Relaxed point defects in Al2BiSb (I-42d)

Each is one defect in a periodic cell, named by the atoms that it adds and removes. Nearby atoms may have rearranged, and its site needn't be the most stable one. Unless it was free, the lattice is the bulk crystal's, which may come from another functional.

Ge in place of one Al atom (Al23Bi12GeSb12, charge -2, atomic moments summing to 0.4 μB), relaxed in HSE06:
48
Lattice="3.1381 -9.4144 -6.2505 3.1381 9.4144 -6.2505 9.4144 -3.1381 6.2505" pbc="T T T"
Bi 6.196 -3.123 -9.39
Sb 9.397 -0.053 -9.412
Al 4.663 -4.811 -7.821
Al 7.798 -1.508 -7.818
Al 4.655 1.564 -7.839
Sb 6.314 -6.3 -6.326
Sb 6.223 0.017 -6.274
Sb 6.223 6.284 -6.291
Bi 3.127 -3.18 -6.215
Bi 9.406 -3.123 -6.241
Bi 3.35 -9.172 -6.016
Al 14.119 -4.605 -4.807
Al 7.794 -4.79 -4.698
Al 4.775 -1.594 -4.69
Al 11.065 -1.557 -4.695
Al 7.773 1.57 -4.722
Al 4.734 4.739 -4.681
Ge 5.956 -6.84 -3.67
Bi 3.099 -6.393 -3.286
Sb 6.264 3.137 -3.158
Bi 9.477 -6.316 -3.12
Sb 6.254 -3.209 -3.141
Sb 12.558 -3.147 -3.146
Bi 3.106 -0.071 -3.113
Bi 9.386 -0.018 -3.139
Sb 12.494 3.178 -3.138
Al 4.545 -4.716 -1.655
Al 7.859 -7.988 -1.617
Al 11.05 -4.673 -1.572
Al 7.829 -1.686 -1.577
Al 4.715 1.59 -1.605
Al 10.954 1.639 -1.579
Al 7.824 4.662 -1.58
Al 11.018 -11.038 -1.463
Al 1.407 -1.56 -1.46
Bi 6.231 -6.296 -0.103
Sb 9.437 -9.417 -0.002
Sb 9.428 -3.179 -0.024
Bi 6.289 -0.015 -0.014
Bi 12.5 0.005 0.023
Sb 9.413 3.163 -0.017
Al 7.845 -4.724 1.518
Al 4.619 -1.584 1.527
Al 10.855 -7.837 1.623
Al 10.9 -1.597 1.59
Al 7.952 1.558 1.555
Bi 6.26 -3.124 3.1
Sb 9.35 -0.063 3.139

Te in place of one Bi atom (Al24Bi11Sb12Te, charge -1), relaxed in r2SCAN:
48
Lattice="3.1381 -9.4144 -6.2505 3.1381 9.4144 -6.2505 9.4144 -3.1381 6.2505" pbc="T T T"
Bi 6.275 -3.085 -9.388
Sb 9.392 -0.046 -9.368
Bi 6.231 3.107 -9.447
Al 4.714 -4.77 -7.871
Al 4.72 1.526 -7.812
Al 7.89 -1.546 -7.741
Sb 6.208 -6.356 -6.388
Bi 3.157 -3.154 -6.273
Sb 6.279 0.006 -6.254
Te 3.149 -9.375 -6.238
Sb 12.584 -0.05 -6.219
Bi 9.307 -3.273 -6.123
Al 14.083 -4.682 -4.759
Al 4.756 -1.564 -4.698
Al 11.016 -1.627 -4.727
Al 7.81 1.59 -4.708
Al 4.749 4.739 -4.684
Al 7.561 -4.957 -4.533
Al 5.775 -6.852 -3.693
Sb 12.58 -3.131 -3.158
Bi 9.419 -0.019 -3.162
Sb 6.29 3.155 -3.174
Bi 9.393 6.264 -3.155
Bi 9.475 -6.354 -3.121
Sb 6.223 -3.122 -3.122
Bi 3.117 -0.007 -3.134
Al 10.983 -10.986 -1.561
Al 7.868 -7.99 -1.581
Al 11.018 -4.67 -1.597
Al 4.6 -4.646 -1.609
Al 7.829 -1.625 -1.585
Al 10.98 1.615 -1.599
Al 4.715 1.656 -1.625
Al 1.497 -1.59 -1.545
Al 7.793 4.679 -1.544
Bi 6.265 -6.279 -0.077
Sb 9.421 -3.15 -0.054
Sb 3.097 -3.084 0.006
Bi 6.277 0.027 -0.032
Bi 12.545 0.008 -0.005
Sb 9.429 3.147 -0.049
Al 7.884 -4.71 1.514
Al 10.918 -1.586 1.539
Al 7.948 1.552 1.54
Al 10.926 -7.825 1.562
Al 4.641 -1.526 1.558
Sb 9.394 -6.258 3.099
Sb 9.408 -0.045 3.109

Te in place of one Bi atom (Al24Bi11Sb12Te, atomic moments summing to 0.2 μB), relaxed in HSE06:
48
Lattice="3.1381 -9.4144 -6.2505 3.1381 9.4144 -6.2505 9.4144 -3.1381 6.2505" pbc="T T T"
Bi 6.317 -3.118 -9.384
Al 4.709 -4.747 -7.827
Al 7.865 -1.484 -7.792
Al 4.722 1.513 -7.794
Sb 6.268 -6.283 -6.283
Bi 9.419 -3.138 -6.249
Sb 6.279 0 -6.24
Bi 3.155 3.146 -6.241
Al 4.777 -7.828 -4.679
Al 7.775 -4.716 -4.685
Al 14.064 -4.721 -4.668
Al 4.765 -1.575 -4.68
Al 11.048 -1.551 -4.687
Al 7.796 1.576 -4.685
Al 4.806 4.71 -4.685
Sb 6.28 -9.421 -3.155
Bi 3.129 -6.27 -3.141
Bi 9.424 -6.279 -3.137
Sb 6.28 -3.136 -3.135
Sb 12.584 -3.114 -3.148
Bi 3.144 0.006 -3.119
Bi 9.427 0.013 -3.122
Sb 6.3 3.142 -3.123
Al 7.846 -7.904 -1.566
Al 4.728 -4.648 -1.562
Al 11.005 -4.638 -1.586
Al 7.859 -1.631 -1.567
Al 4.73 1.633 -1.56
Al 11.011 1.64 -1.556
Al 7.86 4.659 -1.553
Al 10.956 -10.872 -1.533
Al 1.639 -1.665 -1.531
Sb 9.4 -9.391 -0.005
Bi 6.285 -6.281 -0.02
Bi 12.554 -6.268 -0.016
Sb 3.186 -3.156 0.002
Sb 9.432 -3.141 -0.023
Bi 6.298 0.001 -0.007
Sb 9.437 3.144 -0.007
Al 7.928 -4.713 1.548
Al 10.914 -7.822 1.561
Al 4.682 -1.571 1.573
Al 10.924 -1.572 1.562
Al 7.924 1.567 1.574
Sb 9.433 -6.248 3.137
Bi 6.318 -3.142 3.131
Sb 9.424 -0.008 3.13
Te 9.42 -3.14 6.223

Te in place of one Bi atom (Al24Bi11Sb12Te, charge -1), relaxed in HSE06:
48
Lattice="3.1381 -9.4144 -6.2505 3.1381 9.4144 -6.2505 9.4144 -3.1381 6.2505" pbc="T T T"
Bi 6.275 -3.077 -9.396
Sb 9.407 -0.038 -9.357
Bi 6.232 3.12 -9.432
Al 4.716 -4.768 -7.876
Al 4.72 1.522 -7.814
Al 7.894 -1.54 -7.746
Sb 6.222 -6.34 -6.394
Bi 3.156 -3.157 -6.273
Sb 6.281 0.005 -6.254
Te 3.15 -9.379 -6.24
Sb 12.596 -0.053 -6.22
Bi 9.312 -3.265 -6.126
Al 14.076 -4.684 -4.769
Al 4.759 -1.567 -4.696
Al 11.021 -1.623 -4.731
Al 7.812 1.59 -4.712
Al 4.752 4.736 -4.683
Al 7.565 -4.951 -4.535
Al 5.767 -6.859 -3.71
Sb 12.581 -3.132 -3.163
Bi 9.418 -0.021 -3.159
Sb 6.296 3.152 -3.174
Bi 9.387 6.263 -3.163
Bi 9.468 -6.352 -3.12
Sb 6.226 -3.125 -3.122
Bi 3.112 -0.008 -3.131
Al 10.976 -10.996 -1.564
Al 7.875 -7.988 -1.571
Al 11.017 -4.668 -1.598
Al 4.605 -4.636 -1.603
Al 7.828 -1.629 -1.581
Al 10.978 1.62 -1.596
Al 4.717 1.658 -1.627
Al 1.492 -1.6 -1.548
Al 7.796 4.68 -1.543
Bi 6.266 -6.277 -0.084
Sb 9.422 -3.152 -0.049
Sb 3.092 -3.081 0.01
Bi 6.269 0.025 -0.03
Bi 12.546 0.007 -0.007
Sb 9.417 3.138 -0.044
Al 7.883 -4.712 1.515
Al 10.913 -1.582 1.542
Al 7.941 1.546 1.544
Al 10.923 -7.83 1.564
Al 4.632 -1.528 1.561
Sb 9.392 -6.262 3.095
Sb 9.403 -0.048 3.118

Ru in place of one Al atom (Al23Bi12RuSb12, charge -1, atomic moments summing to 1.4 μB), relaxed in r2SCAN:
48
Lattice="3.1381 -9.4144 -6.2505 3.1381 9.4144 -6.2505 9.4144 -3.1381 6.2505" pbc="T T T"
Bi 6.263 -3.131 -9.372
Bi 6.344 3.054 -9.348
Al 4.743 -4.805 -7.797
Al 7.844 -1.478 -7.828
Al 4.689 1.519 -7.787
Bi 3.157 -3.163 -6.252
Bi 9.421 -3.122 -6.267
Bi 3.186 -9.373 -6.179
Sb 6.287 -6.336 -6.218
Sb 6.26 -0.011 -6.241
Ru 4.778 -7.803 -4.7
Al 7.783 -4.712 -4.718
Al 14.057 -4.703 -4.721
Al 4.762 -1.579 -4.671
Al 11.06 -1.574 -4.692
Al 7.798 1.569 -4.711
Al 4.758 4.73 -4.689
Sb 6.184 -9.298 -3.152
Sb 6.293 3.147 -3.166
Bi 9.42 -6.272 -3.133
Sb 6.279 -3.155 -3.126
Sb 12.561 -3.148 -3.126
Bi 3.135 -0.007 -3.115
Bi 9.412 -0.011 -3.136
Al 10.993 -10.958 -1.555
Al 7.851 -7.915 -1.573
Al 10.997 -4.662 -1.56
Al 4.693 -4.646 -1.551
Al 1.522 -1.614 -1.559
Al 7.842 -1.64 -1.561
Al 10.972 1.629 -1.571
Al 4.719 1.662 -1.589
Al 7.841 4.661 -1.581
Sb 9.431 -9.428 -0.011
Bi 6.295 -6.268 -0.009
Sb 3.114 -3.12 -0.017
Sb 9.422 -3.147 -0.003
Bi 6.266 0.005 -0.019
Bi 12.525 0.011 0.013
Sb 9.397 3.136 -0.016
Al 10.964 -7.894 1.575
Al 7.902 -4.706 1.564
Al 10.914 -1.573 1.581
Al 4.572 -1.5 1.551
Al 7.9 1.564 1.559
Sb 9.421 -6.298 3.109
Bi 6.249 -3.104 3.099
Sb 9.404 -0.002 3.135

Ru in place of one Al atom (Al23Bi12RuSb12, charge +1), relaxed in r2SCAN:
48
Lattice="3.1381 -9.4144 -6.2505 3.1381 9.4144 -6.2505 9.4144 -3.1381 6.2505" pbc="T T T"
Bi 6.292 -3.179 -9.336
Al 4.676 -4.795 -7.788
Al 7.83 -1.503 -7.808
Al 4.706 1.495 -7.808
Bi 3.143 -3.119 -6.261
Sb 12.538 0.006 -6.256
Bi 3.163 3.16 -6.256
Sb 6.201 -6.363 -6.172
Bi 9.399 -3.144 -6.245
Sb 6.287 0.013 -6.245
Bi 9.425 3.147 -6.223
Bi 3.233 -9.332 -6.145
Al 7.757 -4.717 -4.661
Al 4.781 -1.566 -4.69
Al 11.035 -1.565 -4.682
Al 7.79 1.575 -4.666
Al 4.791 4.704 -4.669
Ru 4.773 -7.822 -4.617
Al 14.088 -4.71 -4.626
Sb 6.231 -9.378 -3.171
Bi 3.156 -6.283 -3.169
Bi 9.428 -6.266 -3.127
Sb 6.285 -3.115 -3.118
Sb 12.554 -3.132 -3.128
Bi 3.157 0.012 -3.139
Bi 9.432 0.015 -3.118
Sb 6.282 3.144 -3.097
Bi 9.433 6.294 -3.085
Al 7.835 -7.877 -1.582
Al 4.745 -4.645 -1.564
Al 10.981 -4.63 -1.566
Al 7.868 -1.616 -1.561
Al 4.705 1.619 -1.551
Al 10.999 1.643 -1.554
Al 11.006 -10.878 -1.546
Al 1.635 -1.601 -1.541
Al 7.85 4.661 -1.543
Sb 3.156 -3.145 0.012
Sb 9.424 -3.129 -0.002
Bi 6.308 0.024 -0.003
Sb 9.451 3.172 0.002
Al 10.898 -7.8 1.526
Al 10.945 -1.566 1.548
Al 4.678 -1.55 1.535
Al 7.926 -4.685 1.569
Al 7.932 1.602 1.564
Sb 9.429 -0.003 3.105
Sb 9.434 -6.237 3.169

Ru in place of one Al atom (Al23Bi12RuSb12, charge -3, atomic moments summing to 1.5 μB), relaxed in r2SCAN:
48
Lattice="3.1381 -9.4144 -6.2505 3.1381 9.4144 -6.2505 9.4144 -3.1381 6.2505" pbc="T T T"
Bi 6.282 0.04 -12.387
Bi 6.25 -3.087 -9.387
Al 7.917 -1.474 -7.86
Al 4.763 1.575 -7.854
Al 4.765 -4.761 -7.78
Bi 9.473 -3.117 -6.258
Sb 6.277 -0.021 -6.282
Sb 6.235 6.281 -6.261
Sb 6.351 -6.217 -6.232
Bi 3.142 -3.153 -6.213
Ru 4.871 -7.808 -4.877
Al 14 -4.714 -4.755
Al 7.836 -4.675 -4.698
Al 4.77 -1.55 -4.669
Al 11.104 -1.563 -4.696
Al 7.8 1.578 -4.748
Al 4.725 4.732 -4.684
Bi 3.294 -6.403 -3.254
Sb 6.154 -9.285 -3.227
Bi 9.408 -0.011 -3.15
Sb 6.291 3.139 -3.181
Bi 9.401 -6.293 -3.096
Sb 6.278 -3.148 -3.119
Sb 12.563 -3.143 -3.104
Bi 3.132 -0.001 -3.072
Sb 12.526 3.14 -3.125
Al 7.822 -8.004 -1.585
Al 4.625 -4.668 -1.601
Al 10.961 1.619 -1.557
Al 7.85 4.638 -1.581
Al 10.997 -10.974 -1.515
Al 10.996 -4.665 -1.543
Al 1.476 -1.6 -1.506
Al 7.826 -1.623 -1.547
Al 4.723 1.689 -1.544
Bi 6.292 -6.27 -0.066
Sb 9.471 -9.388 0.018
Sb 9.413 -3.143 0.009
Bi 6.217 -0.042 0.021
Bi 12.53 -0.018 0.001
Sb 9.344 3.074 -0.001
Al 7.874 -4.72 1.558
Al 4.53 -1.559 1.631
Al 10.912 -1.568 1.604
Al 7.857 1.519 1.589
Al 10.968 -7.88 1.67
Bi 6.262 -3.124 3.108
Sb 9.407 0.004 3.172

Ru in place of one Al atom (Al23Bi12RuSb12, charge -2, atomic moments summing to 2.1 μB), relaxed in r2SCAN:
48
Lattice="3.1381 -9.4144 -6.2505 3.1381 9.4144 -6.2505 9.4144 -3.1381 6.2505" pbc="T T T"
Bi 6.265 -3.111 -9.382
Al 4.748 -4.779 -7.799
Al 7.889 -1.495 -7.83
Al 4.721 1.559 -7.828
Sb 6.275 -0.004 -6.275
Bi 3.198 -9.337 -6.189
Sb 6.255 -6.315 -6.23
Bi 3.136 -3.157 -6.244
Bi 9.422 -3.148 -6.242
Ru 4.83 -7.831 -4.677
Al 7.768 -4.733 -4.711
Al 14.073 -4.68 -4.746
Al 4.768 -1.563 -4.693
Al 11.066 -1.577 -4.693
Al 7.798 1.578 -4.727
Al 4.751 4.732 -4.69
Bi 3.192 -6.315 -3.173
Sb 6.289 3.142 -3.166
Sb 6.252 -9.373 -3.147
Bi 9.404 -6.285 -3.116
Sb 6.272 -3.147 -3.129
Sb 12.569 -3.141 -3.126
Bi 3.139 -0.011 -3.11
Bi 9.41 -0.006 -3.143
Sb 12.527 3.145 -3.133
Al 7.852 -7.966 -1.564
Al 10.997 -4.657 -1.565
Al 4.649 -4.644 -1.578
Al 7.831 -1.628 -1.561
Al 10.968 1.629 -1.562
Al 4.706 1.675 -1.565
Al 7.844 4.649 -1.575
Al 10.993 -10.964 -1.544
Al 1.504 -1.605 -1.541
Bi 6.286 -6.271 -0.05
Sb 9.448 -9.418 0.014
Sb 3.113 -3.114 -0.008
Sb 9.417 -3.141 -0.007
Bi 6.247 -0.009 -0.004
Bi 12.529 -0.002 0.01
Sb 9.392 3.126 -0.003
Al 7.887 -4.714 1.548
Al 10.932 -7.859 1.621
Al 4.598 -1.558 1.595
Al 10.911 -1.572 1.59
Al 7.886 1.556 1.567
Bi 6.271 -3.134 3.105
Sb 9.401 0.005 3.14

Ru in place of one Al atom (Al23Bi12RuSb12, atomic moments summing to 0.7 μB), relaxed in r2SCAN:
48
Lattice="3.1381 -9.4144 -6.2505 3.1381 9.4144 -6.2505 9.4144 -3.1381 6.2505" pbc="T T T"
Bi 6.267 -0.019 -12.364
Bi 6.265 -3.179 -9.361
Al 7.828 -1.484 -7.858
Al 4.718 -4.803 -7.752
Al 4.72 1.492 -7.849
Bi 9.443 -3.09 -6.298
Sb 6.271 -0.002 -6.259
Sb 6.269 6.239 -6.271
Bi 3.157 -3.116 -6.247
Sb 6.299 -6.275 -6.122
Ru 4.768 -7.838 -4.76
Al 14 -4.784 -4.673
Al 7.841 -4.635 -4.689
Al 4.773 -1.552 -4.661
Al 11.061 -1.546 -4.71
Al 7.778 1.569 -4.692
Al 4.761 4.69 -4.69
Sb 6.183 -9.326 -3.22
Bi 3.207 -6.336 -3.212
Bi 9.429 -6.255 -3.127
Sb 6.301 -3.115 -3.12
Sb 12.541 -3.147 -3.148
Bi 3.139 0.008 -3.089
Bi 9.418 -0.001 -3.142
Sb 6.264 3.129 -3.121
Sb 12.56 3.143 -3.109
Bi 9.409 6.283 -3.115
Al 7.822 -7.895 -1.614
Al 4.73 -4.665 -1.6
Al 10.988 -4.635 -1.554
Al 10.982 1.619 -1.571
Al 7.84 4.64 -1.568
Al 11.001 -10.942 -1.532
Al 1.563 -1.619 -1.526
Al 7.864 -1.616 -1.549
Al 4.702 1.644 -1.514
Sb 9.417 -9.395 -0.037
Bi 6.278 -6.281 -0.002
Sb 9.422 -3.136 0.009
Bi 6.279 -0.009 0.014
Bi 12.563 -0.011 -0.028
Sb 9.38 3.09 -0.013
Al 10.93 -7.832 1.53
Al 4.61 -1.566 1.536
Al 7.906 -4.708 1.558
Al 10.942 -1.574 1.572
Al 7.901 1.545 1.597
Sb 9.435 -0.018 3.151

Ru in place of one Al atom (Al23Bi12RuSb12, charge +1), relaxed in HSE06:
48
Lattice="3.1381 -9.4144 -6.2505 3.1381 9.4144 -6.2505 9.4144 -3.1381 6.2505" pbc="T T T"
Bi 6.289 -3.177 -9.336
Al 4.678 -4.8 -7.783
Al 7.829 -1.496 -7.812
Al 4.711 1.487 -7.812
Bi 3.146 -3.119 -6.26
Bi 3.167 3.156 -6.259
Sb 6.195 -6.366 -6.165
Bi 9.397 -3.14 -6.247
Sb 6.287 0.012 -6.243
Bi 9.426 3.145 -6.225
Bi 3.24 -9.324 -6.137
Al 7.755 -4.722 -4.663
Al 4.783 -1.565 -4.686
Al 11.038 -1.564 -4.683
Al 7.787 1.575 -4.665
Al 4.792 4.703 -4.668
Ru 4.775 -7.825 -4.623
Al 14.089 -4.705 -4.627
Sb 6.221 -9.367 -3.176
Bi 3.17 -6.295 -3.175
Bi 9.428 -6.265 -3.126
Sb 6.289 -3.118 -3.121
Sb 12.552 -3.133 -3.129
Bi 3.156 0.014 -3.138
Bi 9.434 0.016 -3.118
Sb 6.277 3.138 -3.094
Al 7.833 -7.879 -1.584
Al 4.748 -4.644 -1.567
Al 10.982 -4.629 -1.563
Al 7.868 -1.618 -1.559
Al 11.001 1.648 -1.553
Al 11.01 -10.873 -1.542
Al 1.633 -1.599 -1.54
Al 4.698 1.621 -1.542
Al 7.848 4.658 -1.543
Sb 9.399 -9.407 -0.008
Sb 3.153 -3.147 0.007
Sb 9.424 -3.13 0
Bi 6.307 0.025 -0.003
Sb 9.449 3.172 0.005
Al 10.907 -7.81 1.522
Al 4.664 -1.542 1.531
Al 7.927 -4.686 1.572
Al 10.941 -1.564 1.55
Al 7.933 1.6 1.566
Sb 9.429 -0.001 3.108
Sb 9.442 -6.241 3.164
Bi 6.291 -3.112 3.164

Ru in place of one Al atom (Al23Bi12RuSb12, charge -1, atomic moments summing to 1.5 μB), relaxed in HSE06:
48
Lattice="3.1381 -9.4144 -6.2505 3.1381 9.4144 -6.2505 9.4144 -3.1381 6.2505" pbc="T T T"
Bi 6.26 -3.126 -9.376
Bi 6.354 3.041 -9.337
Al 4.747 -4.808 -7.797
Al 7.847 -1.476 -7.83
Al 4.69 1.516 -7.789
Bi 3.155 -3.165 -6.251
Bi 9.42 -3.121 -6.262
Bi 3.177 -9.382 -6.189
Sb 6.3 -6.327 -6.231
Sb 6.264 -0.01 -6.244
Ru 4.782 -7.806 -4.711
Al 7.781 -4.714 -4.721
Al 14.056 -4.698 -4.728
Al 4.764 -1.577 -4.673
Al 11.065 -1.569 -4.695
Al 7.797 1.57 -4.709
Al 4.762 4.734 -4.692
Sb 6.291 3.147 -3.167
Sb 6.181 -9.289 -3.14
Bi 9.416 -6.274 -3.133
Sb 6.277 -3.157 -3.128
Sb 12.558 -3.147 -3.128
Bi 3.133 -0.008 -3.113
Bi 9.415 -0.01 -3.133
Al 10.995 -10.959 -1.552
Al 7.852 -7.92 -1.569
Al 10.996 -4.661 -1.561
Al 4.688 -4.645 -1.552
Al 1.515 -1.616 -1.556
Al 7.839 -1.643 -1.56
Al 10.975 1.636 -1.568
Al 4.718 1.666 -1.589
Al 7.84 4.661 -1.58
Sb 9.441 -9.423 -0.009
Bi 6.294 -6.269 -0.013
Sb 3.117 -3.113 -0.018
Sb 9.42 -3.15 -0.002
Bi 6.261 0.003 -0.018
Bi 12.526 0.007 0.015
Sb 9.392 3.134 -0.012
Al 10.976 -7.906 1.585
Al 7.902 -4.707 1.568
Al 10.91 -1.574 1.583
Al 4.559 -1.491 1.559
Al 7.899 1.56 1.56
Sb 9.427 -6.301 3.102
Bi 6.247 -3.096 3.097
Sb 9.403 -0.002 3.136

Ru in place of one Al atom (Al23Bi12RuSb12, charge -2, atomic moments summing to 2.3 μB), relaxed in HSE06:
48
Lattice="3.1381 -9.4144 -6.2505 3.1381 9.4144 -6.2505 9.4144 -3.1381 6.2505" pbc="T T T"
Bi 6.263 -3.103 -9.386
Al 4.753 -4.78 -7.804
Al 7.894 -1.492 -7.831
Al 4.725 1.561 -7.831
Sb 6.277 -0.004 -6.275
Bi 3.187 -9.346 -6.198
Sb 6.265 -6.3 -6.244
Bi 3.138 -3.161 -6.245
Bi 9.423 -3.145 -6.235
Al 14.072 -4.677 -4.754
Ru 4.838 -7.835 -4.682
Al 7.767 -4.735 -4.717
Al 4.768 -1.563 -4.692
Al 11.075 -1.572 -4.696
Al 7.799 1.579 -4.727
Al 4.755 4.734 -4.689
Bi 3.191 -6.315 -3.168
Sb 6.288 3.139 -3.165
Sb 6.264 -9.38 -3.132
Bi 9.4 -6.288 -3.116
Sb 6.269 -3.153 -3.132
Sb 12.57 -3.141 -3.127
Bi 3.135 -0.01 -3.107
Bi 9.412 -0.008 -3.14
Al 7.854 -7.973 -1.559
Al 10.997 -4.657 -1.567
Al 4.638 -4.643 -1.579
Al 7.826 -1.631 -1.561
Al 10.97 1.635 -1.561
Al 4.701 1.682 -1.564
Al 7.843 4.65 -1.575
Al 10.994 -10.97 -1.541
Al 1.495 -1.606 -1.538
Bi 6.285 -6.269 -0.054
Sb 9.46 -9.414 0.015
Sb 3.114 -3.108 -0.006
Sb 9.416 -3.143 -0.007
Bi 6.24 -0.009 -0.003
Bi 12.529 -0.004 0.012
Sb 9.387 3.125 0
Al 10.939 -7.866 1.63
Al 7.887 -4.715 1.552
Al 4.592 -1.554 1.603
Al 10.905 -1.57 1.592
Al 7.886 1.552 1.567
Sb 9.394 -6.273 3.11
Bi 6.269 -3.131 3.1
Sb 9.396 0.003 3.144

Ru in place of one Al atom (Al23Bi12RuSb12, charge -3, atomic moments summing to 1.5 μB), relaxed in HSE06:
48
Lattice="3.1381 -9.4144 -6.2505 3.1381 9.4144 -6.2505 9.4144 -3.1381 6.2505" pbc="T T T"
Bi 6.289 0.048 -12.388
Bi 6.252 -3.081 -9.39
Al 7.923 -1.469 -7.86
Al 4.764 1.581 -7.857
Al 4.768 -4.762 -7.785
Sb 6.28 -0.015 -6.284
Sb 6.238 6.291 -6.262
Sb 6.35 -6.212 -6.248
Bi 3.141 -3.156 -6.213
Bi 9.464 -3.122 -6.247
Ru 4.888 -7.803 -4.881
Al 14.011 -4.704 -4.761
Al 7.824 -4.688 -4.697
Al 11.108 -1.562 -4.701
Al 4.773 -1.548 -4.671
Al 7.801 1.579 -4.745
Al 4.733 4.736 -4.686
Bi 3.296 -6.411 -3.254
Sb 6.155 -9.288 -3.222
Sb 6.289 3.135 -3.179
Bi 9.398 -6.298 -3.092
Sb 6.272 -3.152 -3.118
Sb 12.567 -3.14 -3.108
Bi 3.128 -0.005 -3.07
Bi 9.412 -0.014 -3.148
Sb 12.533 3.134 -3.133
Al 7.817 -8.013 -1.586
Al 4.612 -4.672 -1.604
Al 10.962 1.626 -1.556
Al 7.847 4.639 -1.579
Al 10.999 -10.983 -1.51
Al 10.999 -4.662 -1.546
Al 1.463 -1.601 -1.502
Al 7.822 -1.627 -1.547
Al 4.718 1.692 -1.543
Bi 6.292 -6.271 -0.07
Sb 9.474 -9.387 0.015
Sb 9.411 -3.145 0.011
Bi 6.213 -0.038 0.024
Bi 12.528 -0.017 0.005
Sb 9.346 3.082 0.002
Al 7.874 -4.722 1.563
Al 4.524 -1.552 1.638
Al 10.906 -1.567 1.608
Al 7.861 1.521 1.589
Al 10.974 -7.894 1.675
Bi 6.259 -3.121 3.105
Sb 9.401 0.002 3.176

Se in place of one Bi atom (Al24Bi11Sb12Se, charge -1), relaxed in r2SCAN:
48
Lattice="3.1381 -9.4144 -6.2505 3.1381 9.4144 -6.2505 9.4144 -3.1381 6.2505" pbc="T T T"
Bi 6.213 -3.056 -9.425
Sb 9.384 -0.032 -9.418
Al 4.75 1.654 -7.861
Al 4.654 -4.732 -7.834
Al 7.804 -1.476 -7.816
Sb 6.211 -6.303 -6.303
Sb 6.265 0.065 -6.272
Bi 9.337 -3.121 -6.218
Se 15.261 -3.079 -6.182
Sb 6.332 6.219 -6.244
Sb 12.52 0.091 -6.129
Al 5.234 -8.76 -5.603
Al 7.717 -4.751 -4.669
Al 13.943 -4.584 -4.7
Al 4.795 -1.566 -4.745
Al 7.792 1.609 -4.694
Al 4.738 4.753 -4.689
Al 10.97 -1.523 -4.642
Bi 3.308 -6.461 -3.339
Bi 3.19 0.034 -3.204
Bi 9.397 -6.274 -3.101
Sb 6.247 -3.133 -3.118
Sb 12.499 -3.06 -3.063
Bi 9.394 0.082 -3.064
Sb 6.288 3.199 -3.149
Bi 9.446 6.247 -3.038
Al 7.801 -7.907 -1.553
Al 4.632 -4.74 -1.645
Al 4.712 1.693 -1.624
Al 10.959 -4.623 -1.518
Al 7.801 -1.597 -1.541
Al 11.018 1.758 -1.542
Al 7.799 4.67 -1.509
Al 10.876 -10.928 -1.391
Al 1.813 -1.235 -1.181
Bi 12.506 -6.285 0.037
Bi 6.296 -6.225 0.017
Sb 9.37 -3.114 0.022
Bi 6.206 0.009 0.017
Bi 12.521 0.051 0
Sb 9.362 3.144 0.051
Al 4.667 -1.649 1.628
Al 10.911 -1.548 1.561
Al 7.869 1.522 1.619
Al 7.975 -4.73 1.663
Al 10.96 -7.807 1.804
Sb 9.364 -0.076 3.207
Sb 9.573 -6.056 3.362

Se in place of one Bi atom (Al24Bi11Sb12Se, charge -3), loosely relaxed in r2SCAN:
48
Lattice="3.1381 -9.4144 -6.2505 3.1381 9.4144 -6.2505 9.4144 -3.1381 6.2505" pbc="T T T"
Bi 6.041 -2.908 -9.655
Bi 6.25 2.997 -9.512
Sb 9.46 -0.11 -9.389
Al 4.809 -4.812 -7.977
Al 7.776 -1.612 -7.935
Al 4.593 1.497 -7.846
Sb 6.304 0.012 -6.372
Bi 3.177 -3.2 -6.328
Bi 9.389 -3.09 -6.255
Sb 6.281 6.171 -6.256
Sb 6.325 -6.22 -6.219
Sb 12.472 0.046 -6.227
Al 14.17 -3.864 -5.206
Al 4.92 -7.971 -4.784
Al 4.848 -1.605 -4.824
Al 7.845 -4.693 -4.66
Al 7.706 1.604 -4.708
Al 10.945 -1.469 -4.616
Al 4.643 4.759 -4.597
Bi 3.265 -0.016 -3.278
Sb 12.426 -3.121 -3.16
Bi 9.45 -6.297 -3.111
Sb 6.265 -3.155 -3.134
Bi 9.326 0.09 -3.065
Sb 6.209 3.158 -3.132
Bi 9.416 6.265 -2.999
Al 7.819 -7.902 -1.573
Al 4.652 -4.733 -1.642
Al 1.804 -1.619 -1.61
Al 10.965 -4.623 -1.517
Al 7.806 -1.633 -1.523
Al 4.692 1.612 -1.541
Al 10.931 1.723 -1.469
Al 7.811 4.587 -1.509
Al 10.939 -11.366 -0.941
Se 0.933 0.319 -0.504
Bi 6.249 -6.26 -0.013
Bi 12.484 0.005 0.039
Sb 9.363 -3.16 0.054
Bi 6.29 0.015 0.054
Sb 9.47 3.276 0.139
Al 4.707 -1.673 1.547
Al 10.895 -7.813 1.555
Al 7.847 -4.695 1.642
Al 10.834 -1.552 1.652
Al 8.038 1.527 1.654
Sb 9.434 -6.225 3.196
Sb 9.275 -0.182 3.35
